Relaxed point defects in Mg2InSbN4 (Pmn21)

Each is one defect in a periodic cell, named by the atoms that it adds and removes. Nearby atoms may have rearranged, and its site needn't be the most stable one. Unless it was free, the lattice is the bulk crystal's, which may come from another functional.

One interstitial H atom (HIn4Mg8N16Sb4), relaxed in r2SCAN with the lattice free:
33
Lattice="0.0054 5.9641 5.5242 6.8974 0.015 -5.5335 13.7908 11.9925 -11.104" pbc="T T T"
N 17.213 9.888 -13.378
N 18.833 12.969 -13.229
Mg 15.489 13.042 -11.226
N 15.398 11.004 -10.72
N 13.742 8.097 -10.541
N 19.076 16.968 -10.459
N 17.208 13.836 -10.369
H 15.343 11.079 -9.705
In 13.768 13.922 -8.366
Mg 12.063 10.968 -8.342
N 10.362 3.879 -7.668
N 11.947 6.979 -7.67
N 15.592 12.992 -7.632
N 13.748 10.026 -7.55
In 10.373 9.929 -5.657
Sb 13.705 15.934 -5.707
Mg 12.046 12.934 -5.587
Mg 8.59 7.062 -5.494
N 8.512 4.984 -5.076
N 6.876 2.042 -4.978
N 12.116 10.962 -4.897
N 10.343 7.935 -4.826
Mg 5.122 4.975 -2.79
In 6.853 7.996 -2.814
Sb 10.322 13.887 -2.831
N 8.693 6.973 -2.223
N 6.882 4.034 -2.129
Mg 8.666 10.952 -1.998
Mg 5.15 6.952 -0.031
Sb 6.815 9.928 -0.001
In 3.504 3.887 0.084
Mg 1.714 4.963 2.658
Sb 3.445 7.941 2.714

One interstitial Na atom (In8Mg16N32NaSb8), relaxed in r2SCAN with the lattice free:
65
Lattice="6.8649 5.973 5.4934 -6.8649 5.973 5.4934 -6.8649 -5.9957 5.5179" pbc="T T T"
Mg -1.752 -1.031 2.729
In 0.001 1.996 2.777
N -3.453 -2.154 3.28
N -1.832 0.968 3.356
In -3.453 -2.027 5.476
Mg -5.174 0.992 5.468
Mg -1.732 0.992 5.468
In -3.453 3.98 5.459
Sb -0.005 3.995 5.468
In 3.412 3.668 5.63
N -6.9 2.069 6.046
N -0.006 2.069 6.046
N -6.796 -3.873 6.113
N -5.254 -0.993 6.123
N -1.652 -0.993 6.123
N -5.281 4.963 6.143
N -1.625 4.963 6.143
N 1.654 4.963 6.093
N 5.17 4.963 6.093
N -3.453 1.929 6.183
Mg -5.216 -1.045 8.201
Mg -1.69 -1.045 8.201
In -6.893 1.97 8.233
Sb -3.453 2.007 8.172
In -0.013 1.97 8.233
Mg 1.71 4.942 8.222
Mg -5.17 4.966 8.243
Mg -1.736 4.966 8.243
Sb -3.453 7.945 8.221
Sb 3.412 7.916 8.189
Mg -8.605 -1.051 8.251
Sb -10.318 1.865 8.3
In -0.043 7.969 8.27
N -10.318 -2.135 8.791
N -3.453 3.896 8.798
N 1.79 6.941 8.85
N -3.453 -2.109 8.894
N -8.676 0.928 8.934
N -5.059 0.986 8.909
N -1.847 0.986 8.909
N -5.058 6.954 8.9
N -1.848 6.954 8.9
N -6.891 -1.958 8.988
N -6.894 4.018 8.955
N -0.012 4.018 8.955
Na -3.453 -0.086 10.09
Mg -12.021 0.957 11.03
Mg -8.615 0.957 11.03
In -3.453 3.924 10.985
Sb -6.911 3.987 10.955
Sb 0.005 3.987 10.955
Mg -5.196 6.885 10.997
Mg -1.711 6.885 10.997
Sb -0.036 9.968 10.961
Mg -5.339 1.057 11.105
Mg -1.567 1.057 11.105
N -6.975 2.1 11.607
N -5.28 4.912 11.641
N -1.627 4.912 11.641
N -3.453 1.844 11.687
N -10.318 1.912 11.738
N -3.453 7.675 11.796
Mg -5.166 4.922 13.744
N -5.095 6.901 14.428
N -6.88 4.015 14.482

One interstitial F atom (FIn8Mg16N32Sb8), relaxed in r2SCAN with the lattice free:
65
Lattice="-6.8452 -5.9803 -5.4997 6.8452 -5.9711 5.4898 -6.845 -5.9711 5.4895" pbc="T T T"
Mg -5.122 -6.996 -2.774
Sb -3.42 -4.06 -2.745
N -3.42 -8.074 -2.208
N -6.831 -7.913 -2.053
N -5.049 -5.026 -2.104
Sb -6.795 -7.977 -0.058
Mg -5.135 -10.96 0.023
Mg -1.705 -10.96 0.024
Mg -11.992 -10.937 0.002
Mg -8.538 -10.937 0.002
In -3.42 -7.999 -0.037
Mg -5.139 -4.997 0
Mg -1.701 -4.997 0
N -0.002 -3.882 0.545
N -6.832 -9.872 0.575
N -0.008 -9.873 0.575
N -5.207 -6.986 0.634
N -1.633 -6.986 0.635
N -10.265 -10.019 0.74
N -3.42 -10.024 0.735
N -3.42 -4.083 0.753
Mg -8.563 -12.967 2.716
Sb -3.42 -9.957 2.728
Mg -5.141 -6.966 2.736
Mg -1.699 -6.966 2.736
Mg 1.806 -6.936 2.711
Sb -3.42 -4.011 2.743
In -0.009 -3.965 2.727
Mg -5.127 -12.94 2.769
Mg -1.713 -12.94 2.769
In -6.855 -9.93 2.751
In 0.015 -9.931 2.752
N -3.42 -14.045 3.313
N -3.42 -8.037 3.291
N -6.854 -13.885 3.437
N -8.636 -10.997 3.386
N -5.033 -10.937 3.391
N -1.807 -10.937 3.391
N 3.425 -8.182 3.413
N -5.036 -4.981 3.4
N -1.804 -4.981 3.4
N 1.769 -4.901 3.448
N -6.881 -7.878 3.456
N 0.041 -7.878 3.456
Sb -6.89 -13.948 5.431
In -3.42 -13.931 5.511
Mg -5.117 -10.949 5.502
Mg -1.722 -10.949 5.502
In 3.425 -8.01 5.543
Sb -6.857 -7.933 5.455
In -3.42 -7.911 5.468
Sb 0.017 -7.933 5.455
N 0.007 -9.853 6.035
N -5.302 -12.973 6.053
N -1.538 -12.973 6.053
N -5.251 -6.942 6.118
N -1.589 -6.942 6.118
N -3.42 -9.903 6.178
N 1.623 -6.972 6.162
N 5.228 -6.972 6.162
F -3.42 -12.124 7.387
Mg -1.801 -12.907 8.2
Sb -3.42 -9.999 8.186
In 0.015 -9.936 8.216
N -1.764 -10.872 8.938

One interstitial B atom (BIn8Mg16N32Sb8), relaxed in r2SCAN with the lattice free:
65
Lattice="6.8037 5.9466 5.4585 -6.9062 6.0344 5.4908 -6.8298 -6.0406 5.5923" pbc="T T T"
Mg -1.724 -1.002 2.771
In -0.035 2.066 2.791
N -3.408 -2.142 3.353
N -1.845 1.009 3.391
Sb 0.023 5.116 5.104
In -3.442 -2.025 5.534
Mg -5.166 1.026 5.469
Mg -1.732 0.978 5.497
In 3.484 3.802 5.458
In -3.429 4.013 5.45
N -6.87 2.135 6.035
N -5.246 -0.973 6.115
N 5.183 4.943 6.124
N -5.259 5.023 6.132
N -1.718 5.127 6.106
N -6.876 -3.925 6.156
N -1.659 -0.985 6.189
N 0.068 1.785 6.206
N -3.417 1.957 6.179
B 0.746 2.907 6.265
N 1.422 4.075 6.34
Mg -8.651 -1.006 8.228
Mg -5.116 -0.986 8.197
Sb -3.44 1.994 8.177
In -6.916 2.054 8.215
Mg -5.188 5.002 8.228
Mg -1.756 4.983 8.208
Sb 3.333 7.925 8.166
Sb -3.523 7.998 8.203
In -0.092 8.031 8.192
Mg -1.759 -1.061 8.3
Mg 1.644 4.844 8.358
In -0.055 1.837 8.502
N -5.071 1.046 8.827
N -3.469 3.9 8.794
N 1.704 6.912 8.78
N -10.312 -2.139 8.861
N -3.471 -2.148 8.893
N -6.883 -1.881 8.934
N -8.69 0.996 8.948
N -5.137 7.013 8.88
N -1.898 7.004 8.85
N -1.92 0.922 8.954
N -0.097 3.947 9.02
N -6.914 4.095 8.992
Mg -5.243 1.35 10.871
Sb -0.079 10.013 10.927
In -3.454 3.925 10.979
Sb -0.072 3.945 11.019
Sb -6.95 4.086 10.999
Mg -5.096 6.809 10.956
Mg -1.741 6.941 10.951
Mg -1.796 0.9 11.07
Mg -12.056 0.986 11.114
Mg -8.717 1.127 11.074
N -6.977 2.195 11.61
N -1.68 4.965 11.62
N -5.258 4.914 11.673
N -3.456 7.816 11.727
N -3.492 1.871 11.753
N -10.399 1.996 11.805
Sb -3.506 7.911 13.733
Mg -5.201 4.926 13.781
N -6.939 4.036 14.517
N -5.091 6.915 14.462

One interstitial C atom (CIn8Mg16N32Sb8), relaxed in r2SCAN with the lattice free:
65
Lattice="6.8542 6.013 5.4925 -6.8542 6.013 5.4925 -6.8542 -6.0193 5.4993" pbc="T T T"
Mg -1.743 -1.009 2.844
In 0.007 1.997 2.75
N -3.443 -2.144 3.414
N -1.829 1.018 3.38
C 3.411 3.715 3.469
Mg -5.178 1.025 5.461
Mg -1.708 1.025 5.461
In -3.443 3.954 5.506
Sb 0.014 4.022 5.48
In -3.443 -2.028 5.69
In 3.411 3.998 5.68
N -6.891 2.103 6.045
N 0.005 2.103 6.045
N -6.853 -3.92 6.077
N -5.35 -0.954 6.051
N -1.536 -0.954 6.051
N -5.261 4.975 6.119
N -1.625 4.975 6.119
N -3.443 1.902 6.233
N 1.577 5.029 6.219
N 5.245 5.029 6.219
N -3.443 -1.48 8.023
Mg -5.373 -0.786 8.119
Mg -1.514 -0.786 8.119
Sb -3.443 1.949 8.231
In -6.913 2.036 8.229
In 0.026 2.036 8.229
Mg -5.179 4.909 8.219
Mg -1.707 4.909 8.219
Sb -3.443 7.68 8.218
In -0.04 8.01 8.243
Sb 3.411 7.995 8.204
Mg -8.607 -1.048 8.268
Sb -10.297 1.959 8.286
Mg 1.711 5.004 8.337
N -10.297 -2.137 8.829
N -3.443 3.872 8.786
N -8.673 0.954 8.894
N -5.105 1.069 8.923
N -1.781 1.069 8.923
N -5.125 6.848 8.918
N -1.761 6.848 8.918
N 1.797 7.031 8.872
N -6.833 -1.961 8.975
N -6.878 4.036 8.965
N -0.009 4.036 8.965
Mg -12.031 0.962 10.989
Mg -8.563 0.962 10.989
Mg -5.175 0.994 11.025
Mg -1.711 0.994 11.025
Sb -6.832 4.001 10.952
In -3.443 3.965 10.971
Sb -0.054 4.001 10.952
Mg -5.158 6.969 11.03
Mg -1.729 6.969 11.03
Sb -0.046 10.035 10.973
N -6.887 2.093 11.569
N -10.297 1.834 11.723
N -3.443 1.923 11.709
N -5.231 4.966 11.66
N -1.655 4.966 11.66
N -3.443 7.925 11.778
Mg -5.134 4.965 13.761
N -5.067 6.967 14.387
N -6.908 4.052 14.467
